Relaxed point defects in IBrCs2 (P4/mmm)

Each is one defect in a periodic cell, named by the atoms that it adds and removes. Nearby atoms may have rearranged, and its site needn't be the most stable one. Unless it was free, the lattice is the bulk crystal's, which may come from another functional.

Ba in place of one Cs atom (BaBr12Cs23I12, charge +1), loosely relaxed in r2SCAN+rVV10:
48
Lattice="8.7934 -4.3967 -8.8135 8.7934 4.3967 8.8135 4.3967 -8.7934 8.8135" pbc="T T T"
Br 8.974 -4.221 -4.566
Cs 11.003 -6.577 -2.34
Cs 6.6 -2.192 -2.339
Cs 10.992 -2.198 -2.195
I 8.806 -8.788 -0.015
I 4.406 -4.388 -0.01
I 8.782 -4.405 -0.011
I 13.202 -4.417 -0.03
I 13.275 -13.114 0.104
I 13.275 -8.877 0.096
Cs 10.883 -10.985 2.331
Cs 6.596 -6.593 2.316
Cs 11.007 -6.608 2.323
Cs 15.392 -6.481 2.332
Cs 2.198 -2.315 2.327
Cs 6.581 -2.183 2.328
Cs 10.99 -2.203 2.326
Cs 15.406 -2.176 2.327
Ba 15.388 -10.995 2.385
Br 13.375 -8.979 4.241
Br 17.411 -8.972 4.243
Br 4.217 0.18 4.247
Br 8.816 -8.788 4.432
Br 4.401 -4.373 4.432
Br 8.797 -4.393 4.41
Br 13.176 -4.417 4.41
Br 17.595 -4.401 4.425
Br 8.78 -0.011 4.416
Br 13.199 -0.012 4.412
Cs 6.595 -6.602 6.398
Cs 10.963 -6.581 6.499
Cs 15.389 -6.619 6.461
Cs 19.815 -6.58 6.504
Cs 6.607 -2.228 6.496
Cs 10.981 -2.202 6.489
Cs 15.38 -2.208 6.475
Cs 6.59 2.207 6.469
Cs 10.993 2.215 6.498
I 13.166 -8.792 8.788
I 17.611 -8.792 8.784
I 13.183 -4.392 8.805
I 8.789 0 8.794
I 8.708 -8.713 8.912
I 8.714 -4.473 8.914
Cs 11.102 -6.597 11.144
Cs 15.39 -6.597 11.141
Cs 10.975 -2.222 11.139
Br 13.168 -4.385 13.246

Ba in place of one Cs atom (BaBr12Cs23I12, charge -1, atomic moments summing to 0.5 μB), loosely relaxed in r2SCAN+rVV10:
48
Lattice="8.7934 -4.3967 -8.8135 8.7934 4.3967 8.8135 4.3967 -8.7934 8.8135" pbc="T T T"
Br 8.889 -4.283 -4.474
Cs 11.024 -6.58 -2.342
Cs 6.604 -2.172 -2.339
Cs 10.994 -2.21 -2.296
I 8.797 -8.791 -0.011
I 13.229 -8.843 0.027
I 8.785 -4.403 0.009
I 13.198 -4.397 0.003
I 8.788 -0.001 -0.001
Cs 10.986 -10.995 2.323
Cs 6.594 -6.587 2.336
Cs 11.034 -6.641 2.329
Cs 15.392 -6.628 2.327
Cs 2.197 -2.168 2.321
Cs 6.551 -2.153 2.326
Cs 10.993 -2.21 2.312
Cs 15.432 -2.177 2.325
Ba 15.388 -10.996 2.357
Br 13.282 -8.912 4.336
Br 17.498 -8.903 4.335
Br 4.305 0.12 4.333
Br 8.8 -8.788 4.403
Br 4.401 -4.389 4.403
Br 8.799 -4.393 4.39
Br 13.177 -4.405 4.416
Br 17.592 -4.402 4.426
Br 8.791 -0.013 4.416
Br 13.183 -0.017 4.421
Cs 15.392 -6.646 6.441
Cs 6.595 -6.589 6.48
Cs 10.981 -6.614 6.491
Cs 19.802 -6.606 6.493
Cs 6.576 -2.212 6.495
Cs 10.96 -2.23 6.509
Cs 15.408 -2.179 6.466
Cs 6.583 2.225 6.471
Cs 10.988 2.231 6.509
I 4.439 -8.751 8.836
I 17.593 -8.792 8.813
I 8.754 -8.747 8.84
I 8.759 -4.434 8.84
I 13.202 -4.39 8.797
I 8.791 0.006 8.796
I 13.194 -0.004 8.804
Cs 11 -6.59 11.134
Cs 15.391 -6.599 11.14
Cs 10.951 -2.216 11.141
Br 13.187 -4.386 13.215

Ba in place of one Cs atom (BaBr12Cs23I12, charge -2, atomic moments summing to 0.4 μB), loosely relaxed in r2SCAN+rVV10:
48
Lattice="8.7934 -4.3967 -8.8135 8.7934 4.3967 8.8135 4.3967 -8.7934 8.8135" pbc="T T T"
Br 8.871 -4.27 -4.472
Cs 11.02 -6.578 -2.335
Cs 6.592 -2.165 -2.322
Cs 10.983 -2.201 -2.295
I 13.224 -13.14 0.023
I 8.797 -8.785 -0.015
I 13.218 -8.845 0.035
I 8.784 -4.397 -0.002
I 13.192 -4.396 -0.003
I 8.794 -0.002 -0.002
I 13.197 -0.002 0
Cs 10.981 -10.984 2.322
Ba 15.413 -11.005 2.316
Cs 6.59 -6.588 2.331
Cs 11.022 -6.63 2.325
Cs 15.383 -6.626 2.324
Cs 2.197 -2.162 2.314
Cs 6.556 -2.153 2.32
Cs 10.995 -2.203 2.304
Cs 15.425 -2.173 2.321
Br 17.491 -8.917 4.321
Br 4.338 0.108 4.347
Br 13.216 -8.861 4.379
Br 8.786 -8.786 4.403
Br 4.403 -4.386 4.403
Br 8.795 -4.387 4.393
Br 13.176 -4.392 4.416
Br 17.591 -4.399 4.427
Br 8.794 -0.013 4.417
Br 13.178 -0.013 4.419
Cs 6.592 -6.586 6.478
Cs 10.984 -6.605 6.49
Cs 15.388 -6.636 6.453
Cs 19.797 -6.605 6.49
Cs 6.578 -2.213 6.5
Cs 10.96 -2.23 6.514
Cs 15.409 -2.175 6.471
Cs 6.586 2.227 6.478
Cs 10.983 2.234 6.513
I 8.755 -8.739 8.847
I 8.759 -4.433 8.841
I 13.207 -4.387 8.795
I 8.785 0.002 8.794
I 13.189 0.001 8.804
Cs 11 -6.586 11.128
Cs 15.392 -6.596 11.132
Cs 10.951 -2.217 11.134
Br 13.19 -4.385 13.215

Ba in place of one Cs atom (BaBr12Cs23I12, atomic moments summing to 0.3 μB), loosely relaxed in r2SCAN+rVV10:
48
Lattice="8.7934 -4.3967 -8.8135 8.7934 4.3967 8.8135 4.3967 -8.7934 8.8135" pbc="T T T"
Br 8.957 -4.246 -4.535
Cs 11.012 -6.567 -2.339
Cs 6.602 -2.171 -2.344
Cs 10.978 -2.189 -2.266
I 8.801 -8.785 -0.015
I 4.398 -4.396 -0.005
I 8.781 -4.401 -0.001
I 13.198 -4.4 -0.013
I 13.248 -13.146 0.061
I 13.251 -8.842 0.075
Cs 10.981 -10.978 2.333
Cs 6.593 -6.593 2.342
Cs 11.008 -6.618 2.33
Cs 15.377 -6.52 2.336
Cs 2.196 -2.27 2.321
Cs 6.57 -2.163 2.329
Cs 10.991 -2.195 2.312
Cs 15.416 -2.149 2.324
Ba 15.411 -11.002 2.379
Br 13.29 -8.875 4.328
Br 17.402 -8.943 4.26
Br 4.249 0.127 4.287
Br 8.797 -8.782 4.424
Br 4.396 -4.38 4.416
Br 8.798 -4.391 4.402
Br 13.181 -4.396 4.405
Br 17.595 -4.399 4.418
Br 8.78 -0.012 4.42
Br 13.193 -0.011 4.418
Cs 6.595 -6.594 6.47
Cs 10.976 -6.599 6.495
Cs 15.387 -6.628 6.461
Cs 19.815 -6.581 6.513
Cs 6.588 -2.224 6.492
Cs 10.968 -2.215 6.496
Cs 15.398 -2.191 6.47
Cs 6.573 2.217 6.452
Cs 10.985 2.224 6.496
I 13.174 -8.783 8.803
I 17.606 -8.783 8.79
I 13.196 -4.39 8.803
I 8.787 0.004 8.8
I 8.734 -8.745 8.873
I 8.741 -4.441 8.872
Cs 11.005 -6.594 11.136
Cs 15.39 -6.595 11.141
Cs 10.962 -2.239 11.141
Br 13.165 -4.379 13.239
